Relaxed surfaces of Sc5Ni4Si6 (Immm)

Miller indices refer to the conventional cell with roughly a = 3.9 Å, b = 9.0 Å, c = 12.9 Å. A slab's termination, or an adsorbate's site, needn't be the most stable one. Unless it was free, the lattice is the bulk crystal's, which may come from another functional.

A (011) slab (8 Ni, 10 Sc and 12 Si atoms), relaxed in PBEsol with the first 11 atoms held:
30
Lattice="3.8718 0 0 1.9359 7.8603 0 0 0 28.3253" pbc="T T F"
Ni 1.936 5.938 12.095
Si 3.872 0.419 12.651
Sc 1.936 2.743 12.802
Si 3.872 5.066 12.953
Ni 3.872 7.407 13.509
Sc 1.936 5.642 14.816
Si 3.872 3.694 14.927
Sc 3.872 1.069 15.211
Si 3.872 7.075 15.812
Ni 1.936 3.195 16.043
Ni 3.872 5.033 16.927
Sc 3.872 2.796 7.498
Si 1.936 1.035 7.765
Sc 3.872 6.251 7.875
Si 1.936 4.353 8.357
Ni 3.872 0.441 8.755
Ni 1.936 2.397 9.656
Si 1.936 6.253 9.781
Sc 3.872 4.432 10.387
Si 3.872 1.826 10.723
Sc 3.872 7.709 10.775
Si 1.936 1.148 17.171
Sc 1.936 7.144 17.741
Si 1.936 4.522 18.04
Sc 3.872 2.595 18.153
Ni 1.936 0.79 19.519
Sc 3.872 5.536 19.877
Si 1.936 3.248 20.138
Si 1.936 7.762 20.308
Ni 3.872 2.187 20.564

A (013) slab (24 Ni, 30 Sc and 36 Si atoms), relaxed in PBEsol:
90
Lattice="3.8718 0 0 0 29.8458 0 0 0 26.5402" pbc="T T F"
Sc 0 0.274 7.91
Sc 1.936 5.091 8.168
Si 1.936 10.298 8.182
Sc 0 20.059 8.19
Si 0 25.236 8.18
Si 1.936 2.094 8.521
Sc 0 12.232 8.64
Sc 1.936 27.173 8.613
Ni 0 3.176 8.693
Ni 1.936 8.033 8.673
Si 0 17.117 8.72
Ni 0 22.981 8.686
Ni 1.936 18.201 8.777
Si 1.936 21.896 8.806
Si 0 6.937 8.856
Si 1.936 29.603 9.748
Si 0 14.683 9.79
Sc 0 9.404 9.966
Sc 1.936 24.358 9.966
Si 0 4.935 10.121
Si 1.936 19.965 10.184
Si 1.936 11.332 10.342
Si 0 26.287 10.341
Ni 1.936 3.738 10.415
Ni 1.936 13.67 10.457
Ni 0 18.739 10.458
Ni 0 28.625 10.475
Sc 1.936 16.42 10.589
Sc 0 1.556 10.66
Sc 1.936 6.839 11.321
Sc 0 21.781 11.369
Sc 0 12.081 11.992
Sc 1.936 27.032 11.998
Ni 0 14.871 12.141
Ni 1.936 29.798 12.131
Si 1.936 2.289 12.212
Si 0 17.217 12.197
Ni 1.936 9.976 12.281
Ni 0 24.916 12.275
Sc 0 4.197 12.635
Si 0 8.798 12.584
Sc 1.936 19.126 12.647
Si 1.936 23.736 12.594
Si 1.936 13.86 12.852
Si 0 28.798 12.877
Si 0 6.633 13.663
Si 1.936 21.57 13.688
Sc 0 1.388 13.906
Si 1.936 11.695 13.947
Sc 1.936 16.304 13.893
Si 0 26.632 13.956
Si 1.936 3.296 14.329
Ni 0 10.514 14.265
Si 0 18.213 14.343
Ni 1.936 25.454 14.259
Ni 1.936 5.633 14.41
Ni 0 20.559 14.399
Sc 1.936 8.399 14.542
Sc 0 23.349 14.549
Sc 0 13.649 15.171
Sc 1.936 28.592 15.219
Sc 0 4.028 15.88
Sc 1.936 19.01 15.952
Ni 1.936 1.847 16.126
Ni 0 6.806 16.065
Ni 0 16.692 16.082
Ni 1.936 21.761 16.083
Si 0 9.144 16.199
Si 1.936 24.099 16.198
Si 0 0.65 16.419
Si 1.936 15.465 16.357
Sc 1.936 11.073 16.574
Sc 0 26.027 16.574
Si 1.936 5.828 16.793
Si 0 20.748 16.75
Si 1.936 13.534 17.734
Si 0 28.493 17.684
Ni 0 2.409 17.847
Ni 1.936 17.229 17.764
Si 0 18.314 17.82
Sc 1.936 8.258 17.927
Ni 0 12.45 17.854
Sc 0 23.199 17.9
Ni 1.936 27.397 17.867
Si 1.936 3.491 18.019
Sc 0 15.371 18.35
Sc 1.936 0.494 18.372
Si 0 10.195 18.36
Si 1.936 25.132 18.358
Sc 0 5.31 18.63

A (012) slab (16 Ni, 20 Sc and 24 Si atoms), relaxed in PBEsol:
60
Lattice="3.8718 0 0 0 22.102 0 0 0 24.674" pbc="T T F"
Si 1.936 3.045 7.326
Sc 0 5.063 7.487
Si 1.936 13.063 7.571
Ni 0 12.033 8.147
Ni 1.936 0.869 8.222
Si 0 7.724 8.292
Sc 1.936 9.63 8.291
Sc 1.936 19.961 8.286
Sc 0 14.866 8.646
Si 0 21.9 8.631
Ni 1.936 6.796 9.046
Ni 0 18.138 9.121
Sc 0 2.451 9.223
Si 1.936 17.013 9.163
Si 1.936 4.43 9.282
Si 0 10.462 9.895
Sc 1.936 12.462 10.086
Si 0 20.132 10.238
Ni 0 8.189 10.506
Ni 1.936 19.011 10.724
Sc 0 5.438 10.776
Si 1.936 15.053 10.751
Sc 1.936 0.117 11.031
Sc 0 16.924 11.337
Ni 1.936 3.407 11.405
Si 1.936 7.318 11.389
Ni 0 14.171 11.628
Sc 1.936 9.904 11.791
Si 0 2.314 11.903
Si 0 11.837 11.886
Si 1.936 5.358 12.771
Si 1.936 17.937 12.788
Sc 0 19.87 12.883
Ni 1.936 15.603 13.046
Si 0 0.354 13.285
Ni 0 4.265 13.269
Sc 1.936 12.85 13.337
Sc 0 7.555 13.643
Sc 1.936 2.234 13.898
Si 0 14.721 13.923
Ni 0 10.763 13.95
Ni 1.936 21.585 14.168
Si 1.936 9.642 14.436
Sc 0 17.312 14.588
Si 1.936 19.312 14.779
Si 0 3.242 15.392
Sc 1.936 5.221 15.45
Si 0 12.761 15.511
Ni 0 0.876 15.628
Ni 1.936 11.636 15.553
Si 1.936 7.874 16.043
Sc 1.936 14.908 16.028
Sc 0 9.813 16.388
Sc 0 20.144 16.383
Si 1.936 22.05 16.382
Ni 0 6.804 16.452
Ni 1.936 17.742 16.527
Si 0 16.711 17.103
Sc 1.936 2.609 17.187
Si 0 4.627 17.347

A (123) slab (20 Ni, 25 Sc and 30 Si atoms), relaxed in PBEsol:
75
Lattice="8.0952 0 0 -3.1174 11.4324 0 0 0 26.0653" pbc="T T F"
Si 5.357 3.142 7.432
Si -0.001 7.486 7.487
Sc -0.767 4.844 7.738
Sc 4.739 0.503 7.782
Si 4.067 11.17 7.796
Ni 7.101 1.932 8.278
Ni -0.333 9.554 8.308
Sc 4.046 5.383 8.429
Ni 5.987 7.578 8.361
Sc 2.711 8.739 8.52
Sc 1.501 0.812 8.628
Ni 1.426 3.734 8.561
Si 3.416 2.665 8.677
Si 1.464 6.016 8.715
Si -2.586 9.701 8.83
Si 6.251 5.973 9.894
Si 0.983 10.465 9.881
Si 0.091 2.672 10.089
Sc 5.624 3.309 10.201
Sc 0.016 7.83 10.236
Ni 0.112 4.934 10.489
Ni 3.701 1.15 10.553
Ni -1.296 10.448 10.65
Sc 6.808 0.059 10.72
Ni 2.374 6.614 10.746
Sc 4.89 8.19 10.943
Sc 2.486 3.69 11.003
Si 4.344 5.509 11.214
Si 2.346 8.884 11.215
Si 1.445 1.151 11.365
Si 5.015 1.845 12.308
Si -0.969 8.93 12.383
Si 1.05 5.569 12.452
Sc -1.503 6.23 12.622
Sc 0.866 10.758 12.628
Ni 1.01 7.824 12.877
Sc -0.348 2.943 13.033
Ni 4.65 3.997 12.971
Ni 2.749 1.888 13.094
Ni 3.272 9.494 13.188
Sc 3.415 6.56 13.438
Sc -2.311 11.088 13.444
Si 6.348 0.317 13.613
Si 5.25 8.388 13.682
Si 2.384 4.041 13.757
Si 5.954 4.734 14.7
Si 3.054 0.376 14.851
Si 1.936 8.434 14.85
Sc 4.913 2.196 15.062
Sc -0.609 9.128 15.122
Sc 0.591 5.827 15.345
Ni 1.908 10.704 15.319
Ni 5.577 6.87 15.416
Ni 3.698 4.736 15.513
Ni 7.286 0.951 15.576
Sc 4.266 9.488 15.83
Sc 1.775 2.577 15.865
Si -0.788 3.214 15.976
Si 3.299 6.853 16.184
Si -1.969 11.345 16.172
Si -1.228 7.617 17.235
Si 3.983 3.221 17.388
Sc 5.898 5.074 17.437
Si 2.817 11.302 17.35
Ni 5.973 2.152 17.505
Sc 1.571 8.579 17.546
Sc 3.353 0.503 17.636
Ni -1.706 9.74 17.704
Ni 0.297 3.954 17.788
Ni 4.614 7.764 17.757
Sc 0.071 1.041 18.327
Sc 2.66 5.383 18.284
Si 0.214 6.148 18.269
Si 2.042 2.743 18.634
Si 4.282 9.832 18.578
